Relaxed structures from a DFT study of RuCp2 adsorbed on α-quartz SiO2(0001) with 9.7 geminal silanols per nm²

They can include metastable forms and reference structures, such as a clean host or a free molecule. Learned potentials proposed many of the starting structures, and made any amorphous part.

A slab (C10H38O84RuSi35), relaxed in r2SCAN+rVV10 with the first 56 atoms held:
168
Lattice="12.8783 0 0 -6.4392 11.153 0 0 0 30" pbc="T T F"
O 4.898 0.035 5
H 0.004 0.703 5.009
O 0.299 1.628 5
H 8.283 2.296 5.009
O 8.578 3.221 5
H 3.683 3.89 5.009
O 3.978 4.815 5
H -0.916 5.483 5.009
O -0.621 6.408 5
H 7.363 7.076 5.009
O 7.658 8.001 5
H 2.764 8.669 5.009
O 3.058 9.595 5
H -1.836 10.263 5.009
H 6.634 0.006 5.192
H 2.035 1.599 5.192
H 10.314 3.192 5.192
H 5.714 4.786 5.192
H 1.115 6.379 5.192
H -3.485 7.972 5.192
H 4.794 9.565 5.192
O 7.541 0.274 5.441
O 2.942 1.867 5.441
O -1.658 3.46 5.441
O 6.621 5.053 5.441
O 2.022 6.647 5.441
O -2.578 8.24 5.441
O 5.701 9.833 5.441
Si 4.106 0.968 6.098
Si -0.493 2.562 6.098
Si 7.786 4.155 6.098
Si 3.187 5.748 6.098
Si -1.413 7.341 6.098
Si 6.866 8.935 6.098
Si 2.267 10.528 6.098
O 9.677 0.513 6.697
O 5.077 2.107 6.697
O 0.478 3.7 6.697
O 8.757 5.293 6.697
O 4.157 6.887 6.697
O -0.442 8.48 6.697
O -5.042 10.073 6.697
O -0.869 1.538 7.291
O 7.41 3.131 7.291
O 2.81 4.724 7.291
O -1.789 6.317 7.291
O 6.49 7.911 7.291
O 1.891 9.504 7.291
O -2.709 11.097 7.291
Si 10.744 0.739 7.89
Si 6.144 2.333 7.89
Si 1.545 3.926 7.89
Si -3.054 5.519 7.89
Si 5.224 7.113 7.89
Si 0.625 8.706 7.89
Si -3.974 10.299 7.89
O 6.615 0.911 8.479
O 2.012 2.508 8.491
O 10.304 4.104 8.491
O 5.717 5.689 8.461
O 1.093 7.287 8.493
O -3.498 8.887 8.501
O 4.773 10.47 8.485
O 10.074 1.58 9.098
O 5.452 3.16 9.088
O 0.866 4.76 9.097
O 9.143 6.358 9.09
O 4.547 7.939 9.098
O -0.057 9.538 9.094
O -4.661 11.144 9.092
Si 1.743 1.482 9.71
Si 10.033 3.074 9.707
Si 5.411 4.662 9.667
Si 0.812 6.253 9.703
Si -3.773 7.846 9.708
Si 4.5 9.436 9.697
Si -0.099 11.034 9.691
O 3.943 4.899 10.29
O 4.89 0.084 10.369
O 0.312 1.718 10.423
O 8.573 3.287 10.368
O -0.644 6.452 10.371
O 7.646 8.055 10.37
O 3.038 9.631 10.357
O 7.484 0.122 10.806
O 2.896 1.714 10.822
O -1.709 3.315 10.833
O 6.523 4.878 10.815
O 1.941 6.486 10.84
O -2.638 8.071 10.839
O 5.638 9.673 10.82
Si 3.266 5.8 11.445
Si 4.188 1.022 11.483
Si -0.422 2.643 11.535
Si 7.842 4.224 11.465
Si -1.35 7.365 11.506
Si 6.936 8.988 11.484
Si 2.34 10.582 11.463
O 8.862 5.371 11.947
O 9.865 0.511 11.953
O 5.26 2.113 11.99
O 4.331 6.895 11.961
O -0.272 8.443 12.032
O -4.869 10.079 11.994
O 0.619 3.737 12.103
O 2.883 4.904 12.729
O 3.738 0.187 12.793
O -0.898 1.785 12.82
O 7.419 3.386 12.785
O -1.812 6.51 12.797
O 6.483 8.154 12.793
O 1.883 9.769 12.781
Si 10.742 0.849 13.276
Si 6.179 2.472 13.275
Si 1.634 4.067 13.324
Si -3.099 5.642 13.261
Si 5.229 7.248 13.266
Si 0.658 8.846 13.296
Si -3.95 10.434 13.281
O -2.484 4.334 13.948
O 6.923 1.217 13.979
O 2.327 2.789 14.033
O 5.966 5.999 13.983
O 1.444 7.637 14.027
O -3.218 9.188 14.004
O 5.067 10.756 13.97
H 9.953 3.486 14.124
H 6.512 0.349 14.168
H 8.811 1.469 14.231
H 1.925 1.902 14.16
H 5.561 5.128 14.166
H 1.108 6.726 14.194
H 3.337 7.959 14.245
H -3.624 8.312 14.172
H 4.657 9.891 14.172
H 0.617 0.003 14.292
O 1.572 0.196 14.284
O 9.763 1.677 14.29
H 4.305 3.148 14.29
O 5.257 3.353 14.301
H 7.933 6.401 14.263
O 8.889 6.584 14.27
O 4.297 8.137 14.273
H -1.215 9.546 14.31
O -0.263 9.748 14.304
O 0.923 5.075 14.386
H -0.52 2.723 15.135
H 0.348 4.777 15.122
H -1.122 6.534 15.279
C -0.465 2.761 16.213
C -1.083 6.432 16.352
H 1.714 3.087 16.633
H 10.284 2.415 16.79
H 1.071 6.83 16.827
H -3.207 5.98 16.87
C 0.711 2.949 17.008
C 11.304 2.589 17.094
C -2.194 6.146 17.2
C 0.078 6.591 17.173
Ru -0.707 4.563 17.437
C -1.085 2.668 18.432
C 0.325 2.891 18.38
C -1.722 6.132 18.547
C -0.319 6.406 18.531
H 0.983 2.994 19.228
H 11.2 2.577 19.329
H -2.319 5.942 19.426
H 0.326 6.466 19.393

A slab (C10H38O84RuSi35), relaxed in r2SCAN+rVV10 with the first 56 atoms held:
168
Lattice="12.8783 0 0 -6.4392 11.153 0 0 0 30" pbc="T T F"
O 4.898 0.035 5
H 0.004 0.703 5.009
O 0.299 1.628 5
H 8.283 2.296 5.009
O 8.578 3.221 5
H 3.683 3.89 5.009
O 3.978 4.815 5
H -0.916 5.483 5.009
O -0.621 6.408 5
H 7.363 7.076 5.009
O 7.658 8.001 5
H 2.764 8.669 5.009
O 3.058 9.595 5
H -1.836 10.263 5.009
H 6.634 0.006 5.192
H 2.035 1.599 5.192
H 10.314 3.192 5.192
H 5.714 4.786 5.192
H 1.115 6.379 5.192
H -3.485 7.972 5.192
H 4.794 9.565 5.192
O 7.541 0.274 5.441
O 2.942 1.867 5.441
O -1.658 3.46 5.441
O 6.621 5.053 5.441
O 2.022 6.647 5.441
O -2.578 8.24 5.441
O 5.701 9.833 5.441
Si 4.106 0.968 6.098
Si -0.493 2.562 6.098
Si 7.786 4.155 6.098
Si 3.187 5.748 6.098
Si -1.413 7.341 6.098
Si 6.866 8.935 6.098
Si 2.267 10.528 6.098
O 9.677 0.513 6.697
O 5.077 2.107 6.697
O 0.478 3.7 6.697
O 8.757 5.293 6.697
O 4.157 6.887 6.697
O -0.442 8.48 6.697
O -5.042 10.073 6.697
O -0.869 1.538 7.291
O 7.41 3.131 7.291
O 2.81 4.724 7.291
O -1.789 6.317 7.291
O 6.49 7.911 7.291
O 1.891 9.504 7.291
O -2.709 11.097 7.291
Si 10.744 0.739 7.89
Si 6.144 2.333 7.89
Si 1.545 3.926 7.89
Si -3.054 5.519 7.89
Si 5.224 7.113 7.89
Si 0.625 8.706 7.89
Si -3.974 10.299 7.89
O 6.614 0.914 8.493
O 2.021 2.514 8.5
O 10.293 4.096 8.484
O 5.695 5.69 8.478
O 1.092 7.288 8.493
O -3.495 8.883 8.49
O 4.8 10.469 8.46
O 10.067 1.566 9.099
O 5.463 3.165 9.095
O 0.858 4.77 9.093
O 9.154 6.359 9.098
O 4.533 7.94 9.088
O -0.054 9.54 9.097
O -4.654 11.138 9.091
Si 1.747 1.474 9.707
Si 10.021 3.063 9.697
Si 5.422 4.661 9.691
Si 0.823 6.261 9.711
Si -3.765 7.853 9.707
Si 4.493 9.442 9.666
Si -0.107 11.033 9.703
O 3.025 9.682 10.286
O 4.876 0.081 10.37
O 0.288 1.682 10.37
O 8.561 3.262 10.359
O 3.971 4.864 10.37
O -0.608 6.497 10.424
O 7.653 8.066 10.367
O 7.46 0.112 10.841
O 2.883 1.701 10.838
O -1.719 3.301 10.82
O 6.566 4.904 10.806
O 1.977 6.494 10.823
O -2.629 8.093 10.834
O 5.604 9.657 10.816
Si 2.348 10.58 11.444
Si 4.17 0.994 11.505
Si -0.421 2.615 11.484
Si 7.861 4.213 11.464
Si 3.269 5.802 11.485
Si -1.342 7.422 11.536
Si 6.923 9.004 11.465
O -4.934 10.149 11.947
O 9.85 0.522 11.962
O 5.249 2.072 12.031
O 0.652 3.706 11.993
O 8.945 5.297 11.959
O 4.34 6.893 11.992
O -0.3 8.518 12.1
O 1.968 9.678 12.725
O 3.708 0.14 12.796
O -0.874 1.781 12.792
O 7.404 3.399 12.781
O 2.82 4.966 12.794
O -1.815 6.567 12.824
O 6.502 8.165 12.786
Si 10.75 0.875 13.265
Si 6.181 2.473 13.294
Si 1.571 4.059 13.281
Si -3.052 5.631 13.28
Si 5.261 7.252 13.277
Si 0.717 8.845 13.32
Si -4.016 10.422 13.26
O -3.394 9.115 13.945
O 6.969 1.263 14.021
O 2.304 2.812 14.002
O -2.286 4.382 13.968
O 6.006 5.996 13.98
O 1.407 7.565 14.029
O 5.048 10.778 13.982
H -3.84 8.272 14.136
H 6.636 0.351 14.187
H 8.859 1.587 14.243
H 1.897 1.936 14.171
H 10.181 3.518 14.171
H 5.594 5.128 14.169
H 7.9 6.249 14.243
H 1.004 6.679 14.158
H 4.643 9.909 14.167
H 0.574 0.024 14.262
O 1.531 0.206 14.272
O 9.82 1.764 14.274
H 4.308 3.169 14.312
O 5.26 3.373 14.306
H -0.301 4.778 14.29
O 0.653 4.972 14.286
O 8.852 6.454 14.303
H 3.389 7.927 14.291
O 4.34 8.132 14.304
O 0.012 9.856 14.382
H -0.565 9.561 15.118
H -1.432 7.502 15.16
H 4.414 0.162 15.257
C -1.359 7.556 16.237
C 4.454 0.073 16.332
H 0.823 7.905 16.617
H 6.606 0.491 16.801
H -3.476 7.202 16.853
H -4.106 10.766 16.856
C -0.172 7.765 17.009
C -2.453 7.388 17.138
C 5.614 0.25 17.15
C -3.094 10.944 17.183
Ru -1.596 9.373 17.439
C -0.535 7.723 18.388
C 5.218 0.079 18.511
C -1.942 7.489 18.467
C -2.622 10.949 18.53
H 0.136 7.844 19.223
H 5.862 0.154 19.372
H -2.52 7.407 19.374
H -3.218 10.766 19.411

A slab (C10H38O84RuSi35), relaxed in r2SCAN+rVV10 with the first 56 atoms held:
168
Lattice="12.8783 0 0 -6.4392 11.153 0 0 0 30" pbc="T T F"
O 4.898 0.035 5
H 0.004 0.703 5.009
O 0.299 1.628 5
H 8.283 2.296 5.009
O 8.578 3.221 5
H 3.683 3.89 5.009
O 3.978 4.815 5
H -0.916 5.483 5.009
O -0.621 6.408 5
H 7.363 7.076 5.009
O 7.658 8.001 5
H 2.764 8.669 5.009
O 3.058 9.595 5
H -1.836 10.263 5.009
H 6.634 0.006 5.192
H 2.035 1.599 5.192
H 10.314 3.192 5.192
H 5.714 4.786 5.192
H 1.115 6.379 5.192
H -3.485 7.972 5.192
H 4.794 9.565 5.192
O 7.541 0.274 5.441
O 2.942 1.867 5.441
O -1.658 3.46 5.441
O 6.621 5.053 5.441
O 2.022 6.647 5.441
O -2.578 8.24 5.441
O 5.701 9.833 5.441
Si 4.106 0.968 6.098
Si -0.493 2.562 6.098
Si 7.786 4.155 6.098
Si 3.187 5.748 6.098
Si -1.413 7.341 6.098
Si 6.866 8.935 6.098
Si 2.267 10.528 6.098
O 9.677 0.513 6.697
O 5.077 2.107 6.697
O 0.478 3.7 6.697
O 8.757 5.293 6.697
O 4.157 6.887 6.697
O -0.442 8.48 6.697
O -5.042 10.073 6.697
O -0.869 1.538 7.291
O 7.41 3.131 7.291
O 2.81 4.724 7.291
O -1.789 6.317 7.291
O 6.49 7.911 7.291
O 1.891 9.504 7.291
O -2.709 11.097 7.291
Si 10.744 0.739 7.89
Si 6.144 2.333 7.89
Si 1.545 3.926 7.89
Si -3.054 5.519 7.89
Si 5.224 7.113 7.89
Si 0.625 8.706 7.89
Si -3.974 10.299 7.89
O 6.615 0.911 8.479
O 2.012 2.508 8.492
O 10.304 4.104 8.491
O 5.717 5.689 8.46
O 1.093 7.286 8.492
O -3.498 8.887 8.5
O 4.773 10.47 8.484
O 10.075 1.579 9.098
O 5.453 3.16 9.088
O 0.866 4.76 9.097
O 9.143 6.358 9.09
O 4.547 7.939 9.098
O -0.056 9.539 9.095
O -4.661 11.143 9.093
Si 1.743 1.481 9.711
Si 10.034 3.073 9.707
Si 5.412 4.662 9.667
Si 0.813 6.253 9.703
Si -3.772 7.847 9.708
Si 4.502 9.436 9.697
Si -0.097 11.034 9.691
O 3.946 4.899 10.292
O 4.891 0.084 10.37
O 0.312 1.716 10.424
O 8.574 3.285 10.368
O -0.642 6.452 10.373
O 7.648 8.055 10.372
O 3.041 9.633 10.359
O 7.486 0.123 10.806
O 2.897 1.714 10.822
O -1.708 3.314 10.833
O 6.526 4.879 10.813
O 1.943 6.486 10.839
O -2.636 8.073 10.837
O 5.641 9.674 10.819
Si 3.268 5.802 11.445
Si 4.189 1.022 11.484
Si -0.421 2.643 11.535
Si 7.844 4.224 11.464
Si -1.349 7.367 11.506
Si 6.938 8.99 11.485
Si 2.341 10.584 11.464
O 8.866 5.369 11.946
O 9.865 0.514 11.957
O 5.261 2.114 11.99
O 4.332 6.898 11.96
O -0.27 8.446 12.03
O -4.869 10.081 11.994
O 0.623 3.736 12.1
O 2.884 4.907 12.73
O 3.74 0.187 12.793
O -0.896 1.787 12.822
O 7.42 3.388 12.786
O -1.811 6.515 12.798
O 6.485 8.156 12.793
O 1.884 9.77 12.782
Si 10.745 0.851 13.278
Si 6.18 2.473 13.276
Si 1.637 4.068 13.322
Si -3.096 5.642 13.26
Si 5.23 7.249 13.265
Si 0.66 8.846 13.295
Si -3.949 10.435 13.281
O -2.475 4.335 13.945
O 6.925 1.218 13.978
O 2.331 2.789 14.029
O 5.968 5.999 13.98
O 1.446 7.636 14.023
O -3.217 9.187 14.002
O 5.071 10.757 13.97
H 9.96 3.49 14.129
H 6.513 0.35 14.168
H 8.816 1.471 14.236
H 1.928 1.904 14.161
H 5.562 5.129 14.165
H 1.11 6.725 14.191
H 3.339 7.959 14.245
H -3.624 8.312 14.172
H 4.66 9.893 14.174
H 0.62 0.003 14.293
O 1.574 0.197 14.286
O 9.769 1.678 14.297
H 4.306 3.148 14.29
O 5.258 3.353 14.302
H 7.931 6.397 14.26
O 8.888 6.579 14.271
O 4.299 8.137 14.274
H -1.213 9.544 14.312
O -0.261 9.748 14.305
O 0.924 5.074 14.384
H -0.506 2.72 15.147
H 0.345 4.777 15.118
H -1.118 6.533 15.265
C -0.451 2.767 16.225
C -1.084 6.436 16.34
H 1.727 3.111 16.642
H 10.301 2.411 16.805
H 1.067 6.848 16.822
H -3.208 5.978 16.85
C 0.725 2.968 17.018
C 11.32 2.594 17.108
C -2.197 6.151 17.184
C 0.073 6.606 17.165
Ru -0.703 4.576 17.436
C -1.069 2.685 18.445
C 0.34 2.917 18.39
C -1.731 6.146 18.533
C -0.33 6.427 18.522
H 0.998 3.03 19.237
H 11.217 2.597 19.343
H -2.332 5.958 19.41
H 0.311 6.494 19.387
